Relaxed surfaces of Hf3LiSi3 (C2/m)

Miller indices refer to the conventional cell with roughly a = 10.0 Å, b = 3.8 Å, c = 12.9 Å, beta = 108.7°. A slab's termination, or an adsorbate's site, needn't be the most stable one. Unless it was free, the lattice is the bulk crystal's, which may come from another functional.

A (20-1) slab (18 Hf, 6 Li and 18 Si atoms), relaxed in r2SCAN:
42
Lattice="3.7956 0 0 1.8978 12.115 0 0 0 29.162" pbc="T T F"
Li 3.794 4.829 6.884
Si 3.795 1.198 7.945
Si 1.897 9.71 8.023
Si 1.896 5.731 8.251
Hf 1.897 2.896 8.589
Hf 3.796 7.911 8.588
Hf 3.795 11.471 8.676
Hf 3.796 4.901 10.138
Si 1.898 6.982 10.363
Hf 3.795 1.299 10.698
Hf 1.898 9.767 10.791
Si 1.897 3.243 11.275
Si 3.795 11.601 11.373
Li 3.795 7.646 11.627
Li 1.898 5.414 12.326
Si 1.897 1.431 12.889
Si 3.795 9.795 12.934
Hf 3.795 3.288 13.433
Si 3.796 6.033 13.539
Hf 1.897 11.694 13.578
Hf 1.897 8.083 13.826
Hf 1.898 5.175 15.336
Hf 1.898 1.565 15.584
Si 3.795 7.226 15.624
Hf 3.796 9.97 15.73
Si 3.796 3.464 16.228
Si 1.899 11.827 16.273
Li 1.898 7.844 16.836
Li 3.796 5.613 17.536
Si 3.796 1.658 17.789
Si 1.898 10.016 17.887
Hf 1.898 3.492 18.371
Hf 3.796 11.96 18.464
Si 1.898 6.277 18.799
Hf 3.795 8.358 19.024
Hf 3.797 1.788 20.486
Hf 3.795 5.348 20.574
Hf 1.898 10.362 20.573
Si 1.899 7.527 20.911
Si 1.898 3.549 21.139
Si 3.796 12.061 21.217
Li 3.797 8.43 22.278

A (113) slab (30 Hf, 10 Li and 30 Si atoms), relaxed in r2SCAN:
70
Lattice="5.3164 0 0 0.0531 17.1914 0 0 0 26.3483" pbc="T T F"
Si 2.169 13.752 7.313
Li 5.273 14.984 7.35
Si 2.703 8.499 7.589
Si 4.006 3.524 7.703
Li 0.101 12.104 7.799
Hf 2.642 11.097 7.952
Hf 3.94 6.13 8.132
Hf 5.265 1.181 8.173
Si 1.219 6.772 8.406
Si 2.595 1.687 8.496
Hf 5.24 9.114 8.453
Hf 1.241 4.083 8.606
Hf 2.661 16.121 8.628
Si 3.781 13.456 8.953
Si 0.16 16.209 9.674
Si 1.202 10.977 10.096
Hf 1.263 13.675 10.164
Si 2.625 5.876 10.377
Hf 2.599 8.591 10.404
Li 3.798 0.536 10.498
Hf 3.985 3.494 10.494
Hf 3.858 11.596 10.848
Li 3.942 14.599 10.884
Hf 1.19 1.445 11.016
Hf 5.217 6.546 11.021
Si 5.153 9.259 11.116
Si 1.259 4.159 11.291
Si 2.181 16.021 11.297
Si 4.19 1.606 12.488
Si 5.21 13.469 12.565
Si 1.324 8.357 12.812
Hf 5.211 16.188 12.756
Hf 1.247 11.092 12.864
Li 2.492 3.044 13.043
Hf 2.637 6.008 13.048
Hf 2.473 14.137 13.301
Li 2.618 17.101 13.306
Hf 3.863 9.053 13.484
Si 3.786 11.788 13.536
Hf 5.216 3.957 13.592
Si 5.217 6.676 13.784
Si 0.868 1.348 13.861
Si 2.929 4.124 15.051
Si 3.852 15.987 15.057
Si 5.274 10.887 15.232
Hf 3.868 1.509 15.332
Hf 5.209 13.599 15.327
Li 1.168 5.547 15.464
Hf 1.252 8.549 15.501
Li 1.259 2.418 15.85
Hf 2.511 11.554 15.945
Hf 1.125 16.651 15.855
Si 2.486 14.269 15.971
Hf 3.847 6.47 16.185
Si 3.908 9.168 16.252
Si 4.95 3.936 16.674
Si 1.329 6.689 17.395
Hf 2.449 4.024 17.72
Hf 3.869 16.062 17.742
Si 2.462 1.267 17.852
Hf 5.187 11.031 17.896
Si 3.892 13.373 17.942
Hf 5.109 1.773 18.175
Hf 1.17 14.016 18.216
Hf 2.469 9.048 18.397
Li 5.009 8.041 18.55
Si 1.104 16.622 18.645
Si 2.408 11.646 18.759
Li 5.154 5.161 18.999
Si 2.942 6.393 19.036

A (100) slab (18 Hf, 6 Li and 18 Si atoms), relaxed in r2SCAN with the first 17 atoms held:
42
Lattice="3.7956 0 0 0 12.8799 0 0 0 29.1677" pbc="T T F"
Hf 1.898 9.816 12.166
Si 0 11.778 12.198
Si 0 4.92 12.335
Li 0 2.626 13.325
Hf 1.898 0.364 13.449
Hf 0 7.417 13.476
Li 1.898 5.155 13.6
Si 1.898 2.861 14.59
Si 1.898 8.883 14.727
Hf 0 10.845 14.759
Si 1.898 6.625 15.51
Hf 0 4.679 15.627
Hf 0 1.403 15.964
Si 1.898 12.337 16.082
Hf 0 8.116 16.833
Si 1.898 10.078 16.864
Si 1.898 3.221 17.001
Si 1.898 0.571 7.555
Hf 0 11.599 7.73
Li 1.898 4.411 8.165
Li 0 6.845 8.428
Hf 0 1.906 8.869
Hf 1.898 9.256 8.924
Si 0 4.579 9.797
Si 0 10.596 10.139
Hf 1.898 12.539 10.178
Si 0 8.304 10.798
Hf 1.898 6.375 10.858
Hf 1.898 3.127 11.202
Si 0 1.185 11.461
Li 1.898 0.971 18.065
Hf 0 11.561 18.072
Hf 1.898 5.742 18.211
Li 0 3.374 18.32
Si 0 1.11 19.386
Si 0 7.243 19.432
Hf 1.898 9.199 19.409
Si 0 4.96 20.119
Hf 1.898 3.009 20.513
Si 0 10.594 20.653
Hf 1.898 12.493 20.789
Si 0 1.406 21.718
